Relaxed structures: Fm-3m Cs2PtCl6(110) on Pm-3m BaSnO3(110)

1 cell of Cs2PtCl6(110) on 3 of BaSnO3(110), with [1-10] along [1-11]; the film is strained by −0.5% and −0.5% in the plane and +0.6% along its normal. The learned potential PET-MAD placed the film on the substrate, for up to three pairs of terminations. DFT then relaxed up to 6 Å on each side of the interface, with the rest of the substrate held and the rest of the film rigid, and the same atoms of each slab alone.

The interface (21 Ba, 36 Cl, 12 Cs, 63 O, 6 Pt and 21 Sn atoms), relaxed in r2SCAN+rVV10:
159
Lattice="4.1233 5.8312 0 -8.2465 5.8312 0 0 0 56" pbc="T T F"
O -6.184 4.471 6.689
O -2.061 4.47 6.689
O 2.063 4.471 6.689
Ba -4.122 5.684 7.697
Ba 0.001 5.684 7.697
Ba -4.122 11.515 7.697
O 0.001 2.621 7.841
O -4.122 8.452 7.841
O 0.001 8.452 7.841
Sn -2.06 2.974 7.938
Sn 2.063 2.974 7.938
Sn -2.06 8.805 7.938
O -6.185 7.136 9.136
O -2.061 7.136 9.136
O 2.062 7.136 9.136
O -2.065 4.23 9.509
O 2.058 4.23 9.509
O -2.065 10.061 9.509
O -0.001 0.017 10.768
Ba -0.002 2.889 10.819
Sn -6.185 5.826 10.772
O -4.124 5.848 10.768
Sn -2.062 5.826 10.772
O -0.001 5.848 10.768
Sn 2.061 5.826 10.772
Ba -4.126 8.72 10.819
Ba -0.003 8.72 10.819
O -2.062 1.458 12.241
O -6.185 4.373 12.241
O -2.062 4.373 12.241
O 2.062 4.373 12.241
O -6.185 7.289 12.241
O -2.062 7.289 12.241
Ba 0 0 13.699
O -4.123 2.916 13.699
Sn -2.062 2.916 13.699
O 0 2.916 13.699
Sn 2.062 2.916 13.699
Ba -4.123 5.831 13.699
Ba 0 5.831 13.699
O -4.123 8.747 13.699
Sn -2.062 8.747 13.699
O -2.062 1.458 15.156
O -6.185 4.373 15.156
O -2.062 4.373 15.156
O 2.062 4.373 15.156
O -6.185 7.289 15.156
O -2.062 7.289 15.156
O 0 0 16.614
Ba -4.123 2.916 16.614
Ba 0 2.916 16.614
Sn -6.185 5.831 16.614
O -4.123 5.831 16.614
Sn -2.062 5.831 16.614
O 0 5.831 16.614
Sn 2.062 5.831 16.614
Ba -4.123 8.747 16.614
O -2.062 1.458 18.072
O -6.185 4.373 18.072
O -2.062 4.373 18.072
O 2.062 4.373 18.072
O -6.185 7.289 18.072
O -2.062 7.289 18.072
Ba 0 0 19.53
O -4.123 2.916 19.53
Sn -2.062 2.916 19.53
O 0 2.916 19.53
Sn 2.062 2.916 19.53
Ba -4.123 5.831 19.53
Ba 0 5.831 19.53
O -4.123 8.747 19.53
Sn -2.062 8.747 19.53
O -2.062 1.458 20.988
O -6.185 4.373 20.988
O -2.062 4.373 20.988
O 2.062 4.373 20.988
O -6.185 7.289 20.988
O -2.062 7.289 20.988
Ba 0.002 2.887 22.433
Sn -2.068 5.829 22.449
O -4.121 5.856 22.433
Ba -4.131 8.731 22.425
Ba 0.003 8.722 22.402
O 0.006 0.01 22.476
Sn -6.176 5.843 22.46
O -0.011 5.847 22.455
Sn 2.056 5.819 22.461
O 2.039 4.217 23.702
O -2.007 10.105 23.743
O -2.092 4.273 23.767
O -6.174 7.17 24.093
O -2.083 7.165 24.05
O 2.062 7.161 24.056
Sn -2.085 2.958 25.296
Sn 2.059 3.005 25.342
O -4.108 8.582 25.277
Sn -2.048 8.805 25.263
O -0.017 2.68 25.356
O -0.011 8.403 25.404
Ba -0.055 5.668 25.495
Ba -4.109 5.764 25.533
Ba -4.098 11.549 25.462
O 2.016 4.618 26.442
O -6.078 4.408 26.573
O -2.136 4.364 26.638
Cl -6.106 7.18 27.765
Cl -3.918 9.662 28.307
Cs -4.919 3.766 29.348
Cl -3.267 6.817 29.487
Cs -1.014 0.895 29.669
Pt -5.132 8.246 29.654
Cl 1.237 3.788 29.765
Cl -6.178 6.678 31.116
Cl -4.199 9.359 31.449
Cl 0.048 6.745 31.528
Cl -2.149 3.607 31.564
Cl -1.221 0.89 33.208
Pt -3.128 2.248 33.198
Cl -5.035 3.593 33.178
Cs 1.008 3.679 33.235
Cs -3.145 6.595 33.183
Cl -2.178 3.592 34.851
Cl 0.042 6.731 34.853
Cl -4.236 9.42 35.149
Cl -6.144 6.729 35.151
Cs -1.073 0.786 36.807
Cl 1.146 3.591 36.809
Cs -5.189 3.7 36.809
Cl -3.283 6.723 36.807
Pt -5.19 8.074 36.806
Cl -6.143 6.731 38.465
Cl -4.239 9.423 38.463
Cl -2.174 3.589 38.761
Cl 0.041 6.729 38.763
Cl -1.221 0.892 40.419
Pt -3.129 2.243 40.418
Cl -5.039 3.591 40.421
Cs 0.997 3.7 40.421
Cs -3.135 6.618 40.419
Cl -2.178 3.592 42.075
Cl 0.042 6.731 42.078
Cl -6.144 6.729 42.375
Cl -4.236 9.42 42.373
Cs -1.081 0.794 44.021
Cl 1.147 3.594 44.035
Cs -5.175 3.693 44.021
Cl -3.281 6.724 44.028
Pt -5.189 8.075 44.033
Cl -6.137 6.733 45.702
Cl -4.239 9.42 45.699
Cl -2.169 3.591 45.96
Cl 0.042 6.722 45.962
Cl -1.217 0.89 47.632
Pt -3.126 2.244 47.631
Cl -5.037 3.595 47.631
Cs 0.927 3.752 47.617
Cs -3.054 6.565 47.605
Cl -2.176 3.594 49.274
Cl 0.044 6.727 49.274

The strained slab of Fm-3m Cs2PtCl6(110) alone (36 Cl, 12 Cs and 6 Pt atoms), relaxed in r2SCAN+rVV10:
54
Lattice="4.1233 5.8312 0 -8.2465 5.8312 0 0 0 34.56" pbc="T T F"
Cl -6.15 6.73 6.643
Cl -4.25 9.416 6.644
Cs -0.998 0.73 8.298
Cl 1.139 3.592 8.295
Cs -5.274 3.753 8.29
Cl -3.289 6.721 8.29
Pt -5.199 8.072 8.283
Cl -6.154 6.717 9.954
Cl -4.239 9.425 9.954
Cl -2.186 3.585 10.197
Cl 0.037 6.729 10.198
Cl -1.228 0.893 11.864
Pt -3.136 2.242 11.86
Cl -5.045 3.591 11.862
Cs 1 3.691 11.872
Cs -3.148 6.622 11.869
Cl -2.185 3.59 13.518
Cl 0.035 6.728 13.52
Cl -6.151 6.726 13.817
Cl -4.243 9.418 13.816
Cs -1.08 0.784 15.474
Cl 1.139 3.589 15.475
Cs -5.196 3.697 15.476
Cl -3.29 6.72 15.474
Pt -5.197 8.072 15.473
Cl -6.15 6.728 17.132
Cl -4.246 9.421 17.13
Cl -2.181 3.586 17.428
Cl 0.034 6.726 17.43
Cl -1.228 0.889 19.086
Pt -3.136 2.241 19.085
Cl -5.046 3.589 19.087
Cs 0.989 3.697 19.088
Cs -3.142 6.615 19.086
Cl -2.185 3.59 20.742
Cl 0.035 6.728 20.744
Cl -6.151 6.726 21.042
Cl -4.243 9.418 21.04
Cs -1.088 0.792 22.688
Cl 1.14 3.592 22.701
Cs -5.182 3.691 22.688
Cl -3.288 6.722 22.695
Pt -5.196 8.073 22.699
Cl -6.144 6.731 24.369
Cl -4.246 9.417 24.366
Cl -2.176 3.588 24.627
Cl 0.035 6.72 24.629
Cl -1.224 0.888 26.299
Pt -3.133 2.242 26.297
Cl -5.044 3.593 26.297
Cs 0.92 3.749 26.283
Cs -3.061 6.563 26.272
Cl -2.183 3.591 27.941
Cl 0.037 6.724 27.94
